Relaxed surfaces of Tl2PtAs4Se8 (P-1)

Miller indices refer to the conventional cell with roughly a = 6.7 Å, b = 7.8 Å, c = 8.6 Å, alpha = 63.7°, beta = 93.4°, gamma = 93.6°. A slab's termination, or an adsorbate's site, needn't be the most stable one. Unless it was free, the lattice is the bulk crystal's, which may come from another functional.

A (001) slab (8 As, 2 Pt, 16 Se and 4 Tl atoms), relaxed in r2SCAN+rVV10:
30
Lattice="6.7062 0 0 -0.4804 7.8107 0 0 0 27.9258" pbc="T T F"
Se 2.817 7.679 7.189
As 0.801 6.353 7.598
Se 6.561 0.444 7.985
Se 4.89 4.721 8.12
Tl 2.051 2.965 8.416
As 4.273 6.918 8.936
Se 1.173 5.712 9.895
Pt 6.162 3.957 10.094
Se 4.487 2.171 10.345
As 1.372 0.954 11.29
Tl 3.742 5.018 11.846
Se 0.783 3.202 12.025
Se 5.839 7.509 12.408
As 4.876 1.63 12.682
Se 2.864 0.265 13.051
Se 2.724 3.842 14.874
As 0.713 2.476 15.244
Se 5.976 4.408 15.517
Se 4.805 0.905 15.9
Tl 1.366 6.899 16.079
As 4.216 3.153 16.636
Se 1.102 1.936 17.581
Pt 6.133 0.15 17.832
Se 3.935 6.205 18.031
As 0.835 4.999 18.99
Tl 3.538 1.141 19.51
Se 0.219 7.196 19.806
Se 5.733 3.663 19.94
As 4.307 5.565 20.327
Se 2.291 4.238 20.737

A (011) slab (8 As, 2 Pt, 16 Se and 4 Tl atoms), relaxed in r2SCAN+rVV10:
30
Lattice="6.7062 0 0 0.0523 8.599 0 0 0 27.0033" pbc="T T F"
Se 6.393 8.052 7.206
As 1.366 1.025 7.835
Se 2.945 7.801 8.014
Se 4.642 2.528 8.357
Tl 2.008 4.503 8.378
As 4.897 0.202 8.985
Se 4.863 5.561 9.857
Pt 6.21 3.507 9.987
Se 0.877 1.473 10.166
As 0.777 6.871 10.978
Se 1.203 4.531 11.457
Tl 3.818 2.379 11.636
Se 2.794 7.756 12.074
As 4.291 5.872 12.207
Se 6.049 7.42 12.86
Se 5.922 3.039 14.144
As 0.974 4.588 14.796
Se 2.47 2.703 14.929
Tl 1.447 8.08 15.367
Se 4.062 5.928 15.546
As 4.488 3.588 16.026
Se 4.336 0.387 16.838
Pt 5.761 6.952 17.016
Se 0.402 4.898 17.146
As 0.316 1.658 18.018
Tl 3.256 5.956 18.625
Se 0.623 7.931 18.646
Se 2.32 2.658 18.99
As 3.846 0.835 19.168
Se 5.578 2.407 19.798

A (012) slab (12 As, 3 Pt, 24 Se and 6 Tl atoms), relaxed in r2SCAN+rVV10:
45
Lattice="6.7062 0 0 -0.4282 13.9609 0 0 0 27.0205" pbc="T T F"
Tl 1.557 5.572 7.394
Se 4.323 7.282 7.978
Se 4.109 3.874 8.219
As 0.26 8.953 8.403
As 0.811 2.317 8.526
Se 5.795 0.634 8.787
Se 2.279 10.282 8.786
Pt 5.642 5.554 9.157
Se 2.35 0.835 9.585
Se 5.537 10.327 9.769
As 4.352 2.184 9.944
As 3.729 8.699 9.858
Se 0.653 7.148 9.958
Se 0.337 3.886 10.314
Tl 3.359 5.458 11.219
Tl 0.995 12.187 11.507
Se 3.871 13.808 12.343
As 0.196 1.526 12.638
Se 3.544 10.466 12.744
As 0.44 8.931 12.831
Se 2.204 2.869 13.114
Se 5.399 7.255 13.1
Pt 5.213 12.108 13.51
Se 5.454 3 13.92
Se 1.943 7.386 13.907
As 3.707 1.324 14.19
Se 0.175 13.749 14.277
As 3.951 8.729 14.382
Se -0.152 10.407 14.678
Tl 2.724 12.028 15.514
Tl 0.788 4.796 15.801
Se 3.81 6.369 16.707
Se 3.495 3.107 17.062
As -0.205 8.071 17.077
As 0.418 1.556 17.163
Se 4.888 13.889 17.252
Se 1.798 9.419 17.436
Pt 5.212 4.7 17.864
Se 5.058 9.621 18.233
Se 1.44 13.934 18.235
As 3.336 7.938 18.495
As 3.887 1.302 18.618
Se 0.038 6.38 18.801
Se 6.53 2.972 19.042
Tl 2.59 4.683 19.627

A (01-1) slab (12 As, 3 Pt, 24 Se and 6 Tl atoms), relaxed in r2SCAN+rVV10:
45
Lattice="6.7062 0 0 1.0131 14.0731 0 0 0 31.875" pbc="T T F"
Se 3.959 9.145 7.192
Se 7.389 10.059 7.48
As 5.953 8.342 8.318
As 2.473 9.487 9.008
Se 1.914 7.218 9.638
Se 5.666 9.117 10.594
Tl 4.755 5.942 10.756
Se 3.418 2.585 11.473
Pt 0.581 7.61 11.683
Se 6.853 3.506 11.877
As 5.422 1.69 12.544
Tl 2.997 9.357 12.457
Se 2.271 6.236 12.847
As 1.973 2.875 13.364
Se 5.909 7.938 13.696
Se 1.34 0.585 13.862
As 5.344 5.642 14.298
Se 5.036 2.363 14.84
Tl 5.266 13.29 15.017
As 1.845 6.991 15.122
Se 3.958 10.009 15.71
Pt 6.758 0.994 15.938
Se 0.426 5.174 15.88
Se 7.398 10.887 15.995
Se 3.866 6.052 16.165
As 5.979 9.069 16.753
Tl 2.558 2.77 16.858
Se 2.788 13.697 17.035
As 2.48 10.419 17.577
Se 5.471 1.402 18.013
Se 1.915 8.123 18.179
As 5.851 13.186 18.511
Se 5.553 9.824 19.028
As 1.389 0.297 19.331
Tl 4.827 6.704 19.418
Se 0.971 12.555 19.998
Pt 7.243 8.451 20.192
Se 4.406 13.476 20.402
Tl 3.068 10.118 21.119
Se 2.158 6.944 21.281
Se 5.91 8.843 22.237
As 5.351 6.573 22.867
As 1.87 7.718 23.557
Se 0.435 6.001 24.395
Se 3.865 6.915 24.683

A (010) slab (8 As, 2 Pt, 16 Se and 4 Tl atoms), relaxed in r2SCAN+rVV10:
30
Lattice="6.7062 0 0 0.5327 8.6597 0 0 0 31.0409" pbc="T T F"
Se 6.855 4.708 7.229
Se 3.424 3.803 7.487
As 1.933 5.07 8.827
As 5.409 3.764 8.878
Se 5.15 5.677 10.347
Se 1.366 3.512 10.591
Tl 2.528 6.92 11.806
Tl 4.268 3.07 12.126
Pt 6.782 5.011 12.073
Se 5.452 6.425 13.59
Se 1.807 4.5 13.753
Se 6.39 1.503 14.169
Se 2.928 0.56 14.343
As 4.859 4.744 15.25
As 1.372 6.292 15.342
As 4.959 0.279 15.699
As 1.471 1.827 15.791
Se 3.402 6.011 16.698
Se 6.647 5.068 16.872
Se 4.523 2.07 17.288
Se 0.879 0.145 17.451
Tl 2.062 3.501 18.915
Pt 6.254 1.56 18.968
Tl 4.335 8.31 19.235
Se 4.964 3.058 20.45
Se 1.18 0.893 20.694
As 4.397 1.501 22.214
As 0.921 2.806 22.163
Se 2.906 2.767 23.554
Se 6.182 1.863 23.812
